Relaxed point defects in BiMg2PO6 (Cmcm)

Each is one defect in a periodic cell, named by the atoms that it adds and removes. Nearby atoms may have rearranged, and its site needn't be the most stable one. Unless it was free, the lattice is the bulk crystal's, which may come from another functional.

One O vacancy (Bi12Mg24O71P12, charge +2), loosely relaxed in r2SCAN:
119
Lattice="0 0 10.5688 0 11.9396 0 -11.7029 5.9698 0" pbc="T T T"
O -5.303 5.969 0.001
O -2.587 5.971 0.002
O -0.001 7.46 0.023
O -9.113 11.937 0
O -7.946 4.496 0.085
O -3.86 13.406 0.153
O -6.447 9.034 1.109
P -7.797 8.32 1.206
O -10.697 15.376 1.223
Mg -6.258 4.835 1.34
Mg -1.542 4.844 1.338
Bi -3.943 7.162 1.297
P -0.112 8.364 1.281
O -1.472 9.049 1.265
O -8.961 9.292 1.252
Mg -5.431 10.72 1.277
Mg -10.169 10.815 1.31
Mg -2.395 10.764 1.277
Bi -7.766 13.061 1.335
P -3.79 2.36 1.419
O -4.873 3.42 1.381
Bi -0.287 1.362 1.516
O -2.384 3.002 1.473
Mg -9.275 16.593 1.596
O -10.422 6.053 2.505
O -7.803 7.446 2.488
O -5.248 6 2.639
O -2.575 6.002 2.643
O -3.904 10.382 2.597
O -6.46 11.851 2.623
O -9.169 11.981 2.648
O -1.479 11.956 2.648
O -11.7 13.501 2.584
O -0.005 4.488 2.696
O -3.938 13.458 2.712
O -7.712 4.602 2.82
O -9.187 14.856 3.828
O -0.903 2.459 3.862
Mg -6.283 7.134 3.916
Mg -9.316 7.16 3.883
O -10.171 8.939 3.944
P -3.864 9.596 3.937
Bi -0.026 10.793 3.947
Mg -10.2 13.148 3.946
Bi -3.943 4.847 3.958
Mg -1.562 7.166 3.957
O -5.032 8.626 3.958
P -11.564 9.562 3.952
Bi -7.885 10.765 3.962
Mg -5.476 13.02 3.996
O -6.665 14.582 3.955
P -7.831 15.548 4.012
O -2.507 8.897 4.072
Mg -2.435 13.103 4.064
O -7.81 7.556 5.217
O -3.979 10.559 5.15
O -0.052 4.389 5.26
O -10.346 5.971 5.282
O -5.305 5.968 5.287
O -2.58 5.973 5.286
O -0.049 7.549 5.31
O -9.249 11.935 5.284
O -6.565 11.943 5.282
O -1.347 11.938 5.282
O -7.811 4.384 5.352
O -3.973 13.316 5.417
O -2.524 3.06 6.495
Mg -2.437 10.774 6.501
Bi -0.026 1.143 6.614
P -3.871 2.343 6.629
O -5.052 3.295 6.605
Mg -1.563 4.779 6.613
Bi -3.944 7.097 6.616
P -7.838 8.332 6.556
O -6.687 9.317 6.608
Mg -10.201 10.726 6.624
Mg -5.478 10.864 6.571
Bi -7.887 13.112 6.603
P -11.565 14.318 6.617
O -10.174 14.945 6.628
Mg -9.316 4.781 6.683
Mg -6.284 4.801 6.653
O -9.204 9.004 6.746
O -0.908 9.477 6.706
O -7.703 7.343 7.75
O -5.249 5.933 7.931
O -2.574 5.942 7.929
O -0.003 7.451 7.873
O -3.94 10.422 7.855
O -9.168 11.893 7.919
O -1.477 11.922 7.916
O -6.46 12.033 7.944
O 0.001 4.409 7.985
O -3.901 13.497 7.97
O -7.807 4.495 8.081
O -10.422 5.891 8.059
Mg -9.274 7.293 8.967
Bi -0.291 10.575 9.047
O -2.383 8.941 9.095
P -3.79 9.58 9.148
Mg -6.258 7.102 9.231
Mg -1.541 7.098 9.234
O -4.872 8.517 9.185
Bi -7.762 10.82 9.233
O -1.47 2.886 9.303
P -0.112 3.576 9.288
Bi -3.943 4.78 9.274
O -10.694 8.509 9.348
Mg -10.167 13.061 9.259
Mg -2.394 13.112 9.288
Mg -5.43 13.164 9.29
O -8.943 14.573 9.318
P -7.79 15.559 9.361
O -6.433 14.859 9.453
O -3.864 10.473 10.414
O -0.005 4.481 10.547
O -7.948 7.44 10.484
O -6.419 11.943 10.568
O -1.168 11.939 10.567

One Mg vacancy (Bi12Mg23O72P12, charge -2), loosely relaxed in r2SCAN:
119
Lattice="0 0 10.5688 0 11.9396 0 -11.7029 5.9698 0" pbc="T T T"
O -5.291 5.932 0.01
O -10.351 6.041 0.001
O -2.622 6.072 0.004
O -7.772 7.518 0.043
O -6.375 11.84 0.014
O -1.343 11.913 0.005
O -3.891 13.442 0.032
O -11.702 13.477 0.033
Bi -0.047 1.191 1.314
P -3.908 2.38 1.318
O -5.208 3.176 1.32
O -2.688 3.294 1.313
Mg -6.303 4.783 1.323
Mg -9.342 4.87 1.32
Mg -1.47 4.919 1.3
Bi -4.008 7.209 1.324
P -7.541 8.379 1.325
P -0.002 8.36 1.324
O -6.062 8.81 1.327
O -1.281 9.182 1.332
O -8.411 9.605 1.33
Mg -5.395 10.7 1.321
Mg -2.364 10.77 1.321
Bi -7.673 13.134 1.315
O -10.471 15.227 1.331
O -5.283 5.928 2.638
O -10.354 6.04 2.634
O -2.601 6.064 2.637
O -7.767 7.508 2.602
O -6.373 11.848 2.625
O -1.344 11.919 2.631
O -3.886 13.447 2.607
O -11.7 13.459 2.605
O -7.83 4.481 2.693
O -3.877 10.426 2.692
O -9.009 12.236 2.713
O -0.292 4.478 2.796
Bi -7.961 10.795 3.806
Bi -3.852 4.846 3.925
Mg -1.499 7.143 3.943
Mg -9.333 7.212 3.943
O -10.3 8.914 3.859
Mg -6.257 7.087 3.981
O -4.916 8.515 3.959
O -2.432 8.875 3.975
P -3.797 9.547 3.968
P -11.692 9.552 3.969
Mg -5.489 13.03 3.978
Mg -2.386 13.017 3.969
Mg -10.185 13.156 3.961
O -6.748 14.569 3.976
P -7.901 15.564 3.993
Bi -11.666 16.739 3.95
O -1.042 2.47 4.092
O -9.271 14.902 4.065
O -3.943 10.419 5.245
O -0.025 4.406 5.284
O -7.792 4.524 5.257
O -5.221 5.921 5.291
O -2.531 5.996 5.276
O -10.38 6.055 5.265
O -7.792 7.425 5.322
O -1.389 11.822 5.293
O -9.239 11.921 5.278
O -6.518 11.876 5.279
O -3.922 13.403 5.319
O -11.69 13.471 5.324
Bi -0.117 1.144 6.595
P -3.968 2.339 6.604
O -5.275 3.113 6.608
O -2.752 3.257 6.607
Mg -6.272 4.793 6.608
Mg -1.535 4.8 6.588
Mg -9.372 4.886 6.606
Bi -3.892 7.141 6.61
P -7.73 8.305 6.606
P -0.142 8.354 6.608
O -1.545 8.944 6.611
O -6.382 9.012 6.606
O -8.919 9.243 6.606
Mg -10.186 10.741 6.585
Mg -5.491 10.749 6.606
Mg -2.42 10.691 6.605
Bi -7.841 12.998 6.607
O -10.792 15.431 6.619
O -0.02 4.313 7.829
O -5.225 5.921 7.927
O -2.527 5.978 7.929
O -10.378 6.066 7.94
O -7.793 7.428 7.891
O -1.386 11.827 7.912
O -9.25 11.91 7.926
O -6.525 11.867 7.935
O -11.695 13.447 7.877
O -3.923 13.394 7.885
O -7.796 4.522 7.956
O -3.939 10.419 7.972
O -9.271 14.894 9.149
O -1.053 2.476 9.159
P -0.002 3.592 9.204
Mg -6.262 7.088 9.235
O -2.436 8.861 9.235
P -3.796 9.54 9.245
Mg -5.491 13.023 9.231
Mg -2.389 13.013 9.237
Mg -10.192 13.148 9.248
O -6.749 14.564 9.229
P -7.903 15.559 9.218
Bi -11.661 16.742 9.247
Bi -3.859 4.841 9.285
Mg -1.498 7.123 9.269
Mg -9.34 7.227 9.266
O -4.921 8.516 9.252
O -10.315 8.931 9.375
Bi -7.969 10.79 9.399
O -0.325 4.591 10.288
O -7.83 4.474 10.52
O -3.874 10.417 10.524
O -9.01 12.234 10.492

One Bi vacancy (Bi11Mg24O72P12, charge -3), loosely relaxed in r2SCAN:
119
Lattice="0 0 10.5688 0 11.9396 0 -11.7029 5.9698 0" pbc="T T T"
O -5.232 5.963 0
O 0 7.402 0.032
O -7.789 7.483 0.034
O -6.471 11.937 -0.001
O -3.911 13.454 0.034
P -3.999 2.377 1.319
O -5.356 3.076 1.324
O -2.882 3.407 1.319
Mg -9.401 4.847 1.321
Mg -6.28 4.799 1.321
Mg -1.526 4.799 1.319
Bi -3.878 7.146 1.318
P -7.705 8.347 1.318
P -0.003 8.285 1.318
O -6.35 9.05 1.324
O -1.292 9.088 1.32
O -8.826 9.371 1.319
Mg -10.179 10.766 1.318
Mg -5.424 10.771 1.319
Mg -2.307 10.81 1.321
Bi -7.826 13.109 1.317
O -10.426 15.071 1.319
O -5.232 5.964 2.638
O -2.544 5.972 2.646
O 0.001 7.398 2.6
O -7.792 7.476 2.598
O -9.161 11.939 2.645
O -6.471 11.939 2.636
O -3.909 13.446 2.598
O -7.738 4.427 2.676
O -0.002 4.515 2.668
O -10.216 5.822 2.749
O -3.97 10.394 2.676
O -1.491 11.785 2.748
Bi -0.001 10.838 3.843
Mg -9.404 7.116 3.908
P -11.701 9.604 3.949
Mg -2.298 13.082 3.908
O -1.283 2.827 3.972
Bi -3.88 4.799 3.959
Mg -6.302 7.106 3.965
Mg -1.52 7.129 3.966
O -2.757 8.623 3.962
O -10.408 8.809 3.97
O -5.254 8.751 4.039
P -3.957 9.555 3.972
Bi -7.821 10.773 3.957
Mg -10.183 13.097 3.965
Mg -5.4 13.079 3.963
O -8.935 14.583 3.96
O -6.439 14.733 4.036
P -7.742 15.525 3.971
O -7.818 4.478 5.244
O -0.001 4.539 5.23
O -3.888 10.452 5.243
O -5.25 5.955 5.284
O -2.556 5.975 5.286
O -10.37 6.06 5.315
O -7.805 7.476 5.32
O -9.148 11.943 5.284
O -6.454 11.933 5.281
O -1.329 12.026 5.313
O -11.701 13.436 5.324
O -3.895 13.445 5.318
Bi -0.004 1.209 6.61
P -3.92 2.376 6.603
O -5.209 3.189 6.608
O -2.705 3.292 6.603
Mg -6.299 4.804 6.606
Mg -1.516 4.828 6.603
Mg -9.391 4.889 6.606
Bi -3.908 7.141 6.602
P -7.786 8.349 6.603
P 0 8.362 6.603
O -6.506 9.176 6.606
O -1.281 9.178 6.604
O -9.01 9.251 6.603
Mg -10.187 10.797 6.602
Mg -5.405 10.783 6.603
Mg -2.312 10.857 6.605
Bi -7.794 13.104 6.601
O -10.424 15.152 6.605
O -5.248 5.957 7.922
O -2.558 5.975 7.919
O -10.371 6.056 7.897
O -7.806 7.471 7.883
O 0.001 7.463 7.878
O -9.146 11.944 7.917
O -6.455 11.935 7.922
O -1.328 12.02 7.9
O -3.892 13.438 7.882
O -7.816 4.484 7.971
O 0 4.551 7.978
O -3.89 10.455 7.969
O -1.286 2.829 9.216
P 0 3.634 9.25
Bi -3.88 4.8 9.248
Mg -6.301 7.105 9.239
Mg -1.52 7.129 9.237
O -2.756 8.624 9.241
O -10.412 8.806 9.217
O -5.253 8.75 9.172
P -3.957 9.556 9.237
Bi -7.821 10.773 9.246
Mg -10.183 13.097 9.237
Mg -5.4 13.079 9.239
O -8.934 14.582 9.244
O -6.438 14.733 9.175
P -7.741 15.526 9.241
Mg -9.403 7.117 9.298
Mg -2.298 13.082 9.298
Bi 0.001 10.849 9.373
O -7.741 4.421 10.54
O -0.002 4.502 10.54
O -10.214 5.827 10.464
O -3.966 10.391 10.536
O -1.491 11.792 10.467
O -2.542 5.972 10.559
O -9.163 11.939 10.559

One Bi vacancy (Bi11Mg24O72P12, charge -2, atomic moments summing to 0.9 μB), loosely relaxed in r2SCAN:
119
Lattice="0 0 10.5688 0 11.9396 0 -11.7029 5.9698 0" pbc="T T T"
O -5.243 5.947 0.002
O -7.801 7.481 0.037
O -6.462 11.926 0.001
O -11.7 13.385 0.032
O -3.897 13.453 0.035
P -4.015 2.376 1.319
O -5.392 3.034 1.322
O -2.924 3.435 1.321
Mg -9.371 4.827 1.32
Mg -6.285 4.783 1.321
Mg -1.534 4.807 1.319
Bi -3.898 7.135 1.318
P -7.687 8.347 1.319
P -0.007 8.292 1.319
O -6.313 9.011 1.322
O -1.291 9.104 1.321
O -8.783 9.399 1.32
Mg -10.172 10.771 1.319
Mg -5.42 10.758 1.32
Mg -2.336 10.786 1.319
Bi -7.808 13.11 1.318
O -10.444 15.103 1.321
O -5.242 5.948 2.636
O -2.545 5.981 2.648
O -7.801 7.478 2.599
O -9.157 11.945 2.647
O -6.464 11.926 2.636
O -11.7 13.382 2.603
O -3.896 13.447 2.599
O -7.769 4.439 2.679
O -0.004 4.514 2.667
O -10.252 5.857 2.716
O -3.941 10.407 2.68
O -1.454 11.811 2.716
Mg -9.387 7.147 3.907
P -11.7 9.607 3.95
Mg -2.312 13.106 3.905
Bi -11.701 16.782 3.864
O -1.272 2.815 3.974
Bi -3.876 4.805 3.959
Mg -6.297 7.103 3.966
Mg -1.52 7.128 3.967
O -5.224 8.737 4.024
O -2.714 8.658 3.975
O -10.41 8.807 3.97
P -3.939 9.557 3.974
Bi -7.826 10.767 3.958
Mg -10.181 13.092 3.967
Mg -5.404 13.08 3.964
O -8.968 14.609 3.97
O -6.46 14.727 4.017
P -7.757 15.527 3.973
O -7.811 4.483 5.245
O -0.002 4.539 5.23
O -3.898 10.456 5.245
O -10.362 6.027 5.295
O -5.247 5.958 5.282
O -2.552 5.979 5.288
O -7.816 7.467 5.319
O -9.149 11.94 5.288
O -6.46 11.94 5.28
O -1.337 11.99 5.296
O -11.7 13.442 5.324
O -3.879 13.437 5.317
Bi 0 1.194 6.604
P -3.905 2.371 6.603
O -5.192 3.186 6.606
O -2.681 3.273 6.605
Mg -6.282 4.802 6.605
Mg -1.517 4.832 6.603
Mg -9.355 4.866 6.605
Bi -3.908 7.128 6.604
P -7.807 8.342 6.603
P 0.001 8.364 6.603
O -9.051 9.217 6.604
O -6.539 9.185 6.605
O -1.274 9.189 6.604
Mg -10.189 10.795 6.603
Mg -5.423 10.784 6.604
Mg -2.348 10.83 6.604
Bi -7.8 13.11 6.603
O -10.43 15.165 6.604
O -10.364 6.026 7.912
O -5.246 5.957 7.925
O -2.553 5.978 7.919
O -7.816 7.464 7.885
O -9.148 11.94 7.918
O -6.461 11.94 7.926
O -1.337 11.99 7.911
O -11.7 13.439 7.879
O -3.881 13.432 7.885
O -7.811 4.487 7.967
O -0.002 4.544 7.978
O -3.898 10.458 7.964
O -1.276 2.818 9.222
Bi -3.875 4.805 9.249
Mg -6.297 7.102 9.241
Mg -1.519 7.128 9.238
O -5.223 8.735 9.183
O -2.713 8.659 9.229
O -10.414 8.803 9.226
P -3.939 9.557 9.233
Bi -7.825 10.769 9.248
Mg -10.181 13.092 9.237
Mg -5.405 13.08 9.24
O -8.97 14.61 9.233
O -6.462 14.726 9.189
P -7.758 15.528 9.236
Mg -9.387 7.146 9.299
P -11.701 9.607 9.254
Bi 0 10.811 9.344
Mg -2.314 13.108 9.299
O -7.77 4.436 10.532
O -0.004 4.507 10.541
O -10.251 5.857 10.492
O -3.941 10.404 10.53
O -1.456 11.813 10.49
O -2.544 5.981 10.559
O -9.158 11.944 10.559

One interstitial O atom (Bi12Mg24O73P12, charge -2), loosely relaxed in r2SCAN:
121
Lattice="0 0 10.5688 0 11.9396 0 -11.7029 5.9698 0" pbc="T T T"
O -2.549 5.955 0.007
O -7.829 7.462 0.04
O -0.008 7.475 0.038
O -6.451 11.889 0.011
O -9.144 12.004 0.017
O -3.914 13.438 0.041
Bi -0.109 1.158 1.309
P -3.889 2.37 1.322
O -2.586 3.168 1.332
O -5.113 3.284 1.319
Mg -1.523 4.815 1.321
Mg -9.375 4.88 1.31
Mg -6.283 4.86 1.315
Bi -3.885 7.15 1.315
P -7.737 8.342 1.318
P -0.109 8.348 1.319
O -6.388 9.041 1.314
O -1.477 9.019 1.328
O -8.888 9.338 1.322
Mg -5.432 10.742 1.33
Mg -2.397 10.748 1.312
Mg -10.15 10.844 1.33
Bi -7.719 13.094 1.335
O -10.685 15.342 1.316
O -10.383 6.034 2.627
O -5.255 6.001 2.637
O -2.55 5.958 2.633
O -7.825 7.46 2.594
O -0.003 7.47 2.596
O -1.377 11.893 2.627
O -9.144 12.006 2.643
O -3.931 13.427 2.594
O -7.823 4.524 2.674
O -3.902 10.418 2.685
O -11.696 10.481 2.69
O -6.453 11.88 2.652
O -6.823 14.486 3.817
O -1.018 2.558 3.861
O -10.233 8.904 3.939
P -11.609 9.565 3.947
O -9.305 14.896 3.915
P -7.92 15.539 3.924
Bi -3.917 4.816 3.961
Mg -6.304 7.114 3.975
Mg -1.529 7.088 3.976
Mg -9.347 7.154 3.959
O -2.746 8.612 3.975
O -5.255 8.76 3.963
P -3.952 9.539 3.966
Bi -7.896 10.76 3.996
Mg -10.178 13.133 3.969
Mg -5.459 13.072 4.01
Mg -2.373 13.065 3.976
Bi -11.626 16.743 3.971
O -7.754 4.394 5.241
O -10.341 5.973 5.24
O -3.909 10.426 5.242
O -3.895 13.483 5.232
O -0.058 4.404 5.258
O -5.275 5.937 5.265
O -2.541 5.909 5.27
O -7.841 7.461 5.32
O -6.461 11.861 5.296
O -1.364 11.868 5.274
O -9.182 11.961 5.256
O -11.701 13.441 5.317
Bi -0.217 1.229 6.59
P -3.914 2.356 6.602
O -2.173 2.486 6.628
O -3.918 3.953 6.609
Mg -6.052 4.494 6.596
Mg -1.765 4.49 6.61
Mg -9.319 4.875 6.598
Bi -3.899 7.064 6.605
P -7.745 8.335 6.601
P -0.081 8.337 6.606
O -6.383 9.014 6.601
O -1.441 9.027 6.614
O -8.877 9.355 6.601
Mg -5.433 10.716 6.613
Mg -2.394 10.73 6.597
Mg -10.202 10.85 6.61
Bi -7.608 13.167 6.613
O -5.661 14.419 6.567
O -10.644 15.316 6.607
O -5.279 5.934 7.936
O -2.544 5.916 7.939
O -10.345 5.983 7.949
O -7.84 7.464 7.884
O -6.459 11.863 7.933
O -1.363 11.873 7.914
O -11.693 13.43 7.886
O -7.759 4.403 7.951
O -0.068 4.411 7.964
O -3.9 10.432 7.97
O -9.182 11.947 7.97
O -3.93 13.483 7.969
Bi -3.922 4.819 9.241
Mg -6.304 7.114 9.227
Mg -1.528 7.089 9.23
Mg -9.348 7.157 9.235
O -2.732 8.624 9.245
O -5.243 8.751 9.227
P -3.945 9.54 9.243
Bi -7.897 10.761 9.237
Mg -10.177 13.125 9.249
Mg -5.452 13.06 9.231
Mg -2.373 13.078 9.201
Bi -11.631 16.745 9.214
O -10.23 8.91 9.259
P -11.606 9.568 9.27
O -9.268 14.864 9.281
P -7.899 15.539 9.268
O -1.012 2.558 9.368
O -6.77 14.521 9.359
O -7.82 4.523 10.521
O -3.913 10.416 10.526
O -11.686 10.479 10.533
O -10.384 6.034 10.562
O -5.257 6.002 10.564
O -1.378 11.889 10.557

One interstitial O atom (Bi12Mg24O73P12, charge -1, atomic moments summing to 0.9 μB), loosely relaxed in r2SCAN:
121
Lattice="0 0 10.5688 0 11.9396 0 -11.7029 5.9698 0" pbc="T T T"
O -5.268 6.003 -0.001
O -2.568 5.956 0.001
O -7.824 7.465 0.038
O -0.018 7.458 0.035
O -6.445 11.884 0.001
O -1.369 11.886 0.003
O -3.921 13.434 0.04
Bi -0.084 1.15 1.318
P -3.898 2.372 1.321
O -2.608 3.186 1.321
O -5.133 3.269 1.322
Mg -1.526 4.819 1.319
Mg -9.376 4.855 1.319
Mg -6.299 4.855 1.319
Bi -3.896 7.155 1.319
P -7.733 8.343 1.317
P -0.104 8.332 1.318
O -6.384 9.045 1.319
O -1.457 9.028 1.324
O -8.88 9.344 1.32
Mg -5.416 10.738 1.32
Mg -2.392 10.741 1.32
Mg -10.154 10.834 1.32
Bi -7.734 13.086 1.319
O -10.658 15.302 1.318
O -10.383 6.013 2.64
O -5.267 6.006 2.636
O -2.567 5.956 2.635
O -0.014 7.449 2.594
O -7.825 7.46 2.593
O -6.445 11.883 2.638
O -1.369 11.887 2.635
O -9.139 11.991 2.642
O -3.921 13.433 2.601
O -7.83 4.512 2.677
O -3.898 10.418 2.688
O -11.692 10.48 2.682
O -1.047 2.586 3.875
Bi -3.941 4.813 3.94
O -10.25 8.876 3.923
P -11.609 9.563 3.937
O -6.758 14.535 3.858
O -9.261 14.842 3.926
P -7.903 15.536 3.934
Mg -9.341 7.142 3.961
Mg -6.306 7.127 3.971
Mg -1.538 7.077 3.976
O -2.742 8.615 3.985
O -5.253 8.766 3.972
P -3.947 9.542 3.972
Bi -7.855 10.757 3.965
Mg -10.191 13.122 3.954
Mg -5.452 13.072 3.988
Mg -2.364 13.065 3.968
Bi -11.653 16.736 3.973
O -7.787 4.422 5.244
O -0.02 4.419 5.248
O -3.906 10.437 5.243
O -5.286 5.949 5.267
O -2.547 5.872 5.28
O -10.357 5.98 5.262
O -7.835 7.461 5.321
O -0.006 7.454 5.317
O -6.466 11.88 5.287
O -1.358 11.887 5.284
O -9.169 11.966 5.266
O -3.894 13.465 5.259
Bi -0.133 1.19 6.604
P -3.812 2.331 6.605
O -2.202 2.619 6.609
O -4.06 3.912 6.602
Mg -6.187 4.624 6.602
Mg -1.62 4.576 6.605
Mg -9.337 4.856 6.604
Bi -3.897 7.055 6.601
P -7.759 8.336 6.602
P -0.068 8.328 6.602
O -6.42 9.057 6.606
O -1.4 9.065 6.607
O -8.923 9.318 6.603
Mg -5.432 10.732 6.606
Mg -2.39 10.742 6.604
Mg -10.195 10.819 6.604
Bi -7.736 13.089 6.602
O -5.623 14.555 6.603
O -10.591 15.261 6.605
O -5.284 5.947 7.937
O -2.551 5.873 7.927
O -10.357 5.98 7.944
O -0.005 7.446 7.881
O -7.837 7.456 7.88
O -6.466 11.881 7.922
O -1.359 11.887 7.923
O -9.168 11.964 7.939
O -3.896 13.463 7.95
O -7.785 4.426 7.964
O -0.023 4.422 7.964
O -3.904 10.442 7.967
Mg -9.341 7.142 9.243
Mg -6.306 7.126 9.231
Mg -1.538 7.077 9.226
O -2.732 8.622 9.221
O -5.243 8.758 9.229
P -3.943 9.543 9.234
Bi -7.857 10.759 9.242
Mg -10.191 13.122 9.249
Mg -5.451 13.072 9.221
Mg -2.364 13.065 9.239
Bi -11.653 16.738 9.233
O -1.043 2.583 9.337
Bi -3.943 4.805 9.267
O -10.247 8.878 9.277
P -11.608 9.563 9.272
O -9.251 14.836 9.274
P -7.897 15.538 9.272
O -6.745 14.545 9.351
O -7.832 4.512 10.531
O -3.9 10.413 10.522
O -11.689 10.476 10.53
O -10.382 6.015 10.566
O -9.141 11.991 10.564

One interstitial Mg atom (Bi12Mg25O72P12, charge +2), loosely relaxed in r2SCAN:
121
Lattice="0 0 10.5688 0 11.9396 0 -11.7029 5.9698 0" pbc="T T T"
O -10.41 6.019 0.025
O -7.828 7.544 0.034
O -1.375 11.883 0.023
O -6.469 12.003 0.085
O -3.871 13.442 0.14
O -1.459 9.001 1.2
Mg -10.214 10.729 1.181
Mg -2.402 10.704 1.247
Mg -6.282 4.826 1.316
Mg -1.557 4.798 1.302
Mg -9.375 4.856 1.339
Bi -3.884 7.149 1.315
P -7.635 8.349 1.332
P -0.092 8.319 1.279
Mg -5.467 10.777 1.282
Bi -7.916 13.072 1.327
O -10.646 15.292 1.329
Bi -0.101 1.15 1.358
P -3.797 2.36 1.437
O -4.949 3.356 1.446
O -6.234 8.959 1.352
O -8.666 9.485 1.42
O -2.437 3.044 1.455
O -3.954 10.322 2.548
O -0.035 4.405 2.619
O -2.593 5.902 2.625
O -5.278 6.019 2.642
O -7.796 7.459 2.595
O -0.041 7.455 2.572
O -1.375 11.805 2.633
O -9.301 11.886 2.573
O -7.799 4.391 2.676
O -10.364 6.021 2.672
O -6.573 11.881 2.682
O -3.899 13.394 2.709
Bi -8.048 10.586 3.722
O -2.818 8.505 3.839
Bi -3.982 4.81 3.941
Mg -1.525 7.02 3.932
O -10.107 8.989 3.85
P -11.549 9.537 3.904
P -3.903 9.541 3.869
Mg -10.209 13.041 3.936
O -0.84 2.41 3.957
Mg -6.295 7.125 3.957
Mg -9.335 7.157 3.963
Mg -5.482 13.009 3.955
Mg -2.309 13.001 3.986
O -9.013 14.585 3.993
P -7.786 15.494 3.989
Bi -11.624 16.736 3.979
O -6.496 14.673 4.057
O -5.299 8.889 4.181
O -3.75 10.499 5.083
O -7.826 4.471 5.245
O -11.692 10.409 5.175
O -9.121 11.777 5.201
O -2.542 5.901 5.279
O -10.342 6.03 5.297
O -5.255 6.024 5.269
O -7.795 7.506 5.323
O -1.322 11.84 5.297
O -11.656 13.326 5.314
O -6.211 11.829 5.47
O -3.898 13.382 5.51
Mg -5.597 9.944 5.859
O -1.443 8.915 6.506
Bi -7.851 13.006 6.506
Bi -0.054 1.167 6.624
O -2.336 3.081 6.595
O -4.831 3.521 6.608
Mg -9.37 4.837 6.622
Mg -1.442 4.83 6.594
Mg -6.282 4.895 6.602
Bi -3.798 7.087 6.608
P -8.113 8.25 6.644
P -0.062 8.264 6.57
O -9.554 8.741 6.62
Mg -10.164 10.64 6.564
Mg -2.282 10.641 6.564
O -10.641 15.262 6.577
P -3.72 2.506 6.655
O -7.194 9.477 6.744
Mg -4.865 12.144 6.93
O -4.07 10.458 7.704
O -9.131 11.852 7.828
O -7.821 4.464 7.942
O -2.527 5.925 7.913
O -5.242 6.035 7.937
O -7.878 7.353 7.875
O -11.663 10.372 7.941
O -1.438 11.828 7.946
O -11.689 13.398 7.875
O -10.406 5.995 7.963
O -3.89 13.569 7.972
O -6.444 12.274 8.08
O -2.897 8.648 9.013
O -5.415 8.892 9.07
P -4.076 9.609 9.068
O -0.972 2.517 9.25
Mg -1.556 7.141 9.245
Mg -6.322 7.153 9.234
Bi -7.727 10.82 9.205
Mg -10.144 13.067 9.188
Bi -3.979 4.833 9.264
Mg -9.378 7.154 9.298
P -11.592 9.56 9.259
Mg -2.34 13.059 9.31
O -8.786 14.513 9.263
P -7.721 15.605 9.268
Bi -11.696 16.753 9.273
O -10.198 8.946 9.419
O -6.299 15.042 9.363
Mg -5.48 13.307 9.511
O -3.959 10.523 10.314
O -0.089 4.52 10.484
O -7.895 4.565 10.523
O -9.156 11.919 10.502
O -5.292 6.019 10.564
O -2.582 5.978 10.556
O -11.662 13.429 10.561

One interstitial Bi atom (Bi13Mg24O72P12, charge +3), loosely relaxed in r2SCAN:
121
Lattice="0 0 10.5688 0 11.9396 0 -11.7029 5.9698 0" pbc="T T T"
O -2.567 5.919 0.003
O -10.323 5.99 0.006
O -5.26 6.05 0.001
O -7.795 7.529 0.035
O -0.005 7.458 0.028
O -6.527 11.926 0.016
O -1.32 11.851 0.021
O -9.23 11.958 0.011
O -3.879 13.393 0.029
Bi -0.042 1.128 1.32
P -3.801 2.33 1.32
O -2.445 3.022 1.323
O -4.971 3.31 1.322
Mg -9.317 4.809 1.32
Mg -6.239 4.836 1.32
Mg -1.547 4.766 1.32
Bi -3.84 7.17 1.319
P -0.091 8.319 1.32
P -7.601 8.37 1.319
O -6.183 8.945 1.321
O -1.458 9.004 1.325
O -8.599 9.545 1.316
Mg -2.366 10.726 1.321
Mg -10.227 10.776 1.322
Mg -5.441 10.78 1.322
Bi -7.864 13.116 1.321
O -10.638 15.285 1.323
O -2.569 5.92 2.635
O -10.325 5.99 2.633
O -5.259 6.05 2.638
O -0.003 7.449 2.604
O -7.797 7.53 2.603
O -6.525 11.928 2.625
O -1.32 11.851 2.62
O -9.227 11.957 2.629
O -3.879 13.387 2.607
O -7.753 4.427 2.684
O -0.041 4.451 2.672
O -3.943 10.431 2.721
O -10.072 9.016 3.817
Bi -7.941 10.676 3.794
Bi -3.969 4.854 3.945
Mg -1.523 7.065 3.936
Mg -9.362 7.153 3.915
Mg -6.281 7.171 3.949
P -11.512 9.562 3.938
Mg -2.264 13.028 3.93
Mg -5.442 13.065 3.859
Bi -11.604 16.705 3.939
O -0.816 2.446 3.993
O -2.909 8.522 3.987
P -3.967 9.599 4.012
Mg -10.173 13.103 3.978
O -9.116 14.745 4.01
P -7.812 15.537 4
O -6.594 14.609 4.066
O -5.382 8.979 4.231
O -11.598 10.418 5.223
O -7.791 4.515 5.256
O -2.502 5.888 5.279
O -10.358 5.995 5.261
O -5.236 6.075 5.266
O -7.861 7.565 5.337
O -3.767 10.505 5.289
O -1.372 11.758 5.251
O -9.043 11.907 5.262
O -11.654 13.33 5.321
O -6.182 11.751 5.353
O -3.871 13.515 5.367
Bi -0.112 1.109 6.603
P -3.713 2.557 6.606
O -2.332 3.133 6.61
O -4.837 3.553 6.61
Mg -9.387 4.799 6.604
Mg -1.369 4.838 6.604
Mg -6.267 4.938 6.605
Bi -3.723 7.083 6.603
P -8.407 8.235 6.602
P -0.093 8.211 6.604
O -9.891 8.477 6.605
O -1.533 8.738 6.609
O -7.945 9.744 6.599
Bi -5.794 9.787 6.611
Mg -2.136 10.541 6.605
Mg -10.054 10.643 6.604
Mg -4.506 12.073 6.598
Bi -7.688 12.951 6.605
O -10.789 15.322 6.607
O -3.871 13.507 7.838
O -2.503 5.889 7.927
O -10.357 5.996 7.946
O -5.235 6.077 7.94
O -7.857 7.571 7.869
O -3.764 10.506 7.926
O -6.178 11.747 7.853
O -9.041 11.905 7.947
O -11.651 13.321 7.881
O -7.788 4.52 7.956
O -11.599 10.421 7.987
O -1.368 11.757 7.957
O -5.38 8.98 8.98
O -6.603 14.598 9.132
O -0.814 2.444 9.211
O -2.907 8.522 9.225
P -3.965 9.599 9.2
Mg -10.174 13.103 9.227
O -9.123 14.749 9.189
P -7.814 15.534 9.205
Bi -3.969 4.856 9.262
Mg -1.523 7.065 9.269
Mg -9.361 7.154 9.291
Mg -6.281 7.171 9.257
P -11.512 9.561 9.27
Mg -2.263 13.025 9.278
Mg -5.443 13.06 9.347
Bi -11.602 16.704 9.269
O -10.07 9.018 9.385
Bi -7.946 10.671 9.421
O -7.752 4.416 10.526
O -0.04 4.446 10.539
O -3.943 10.429 10.493
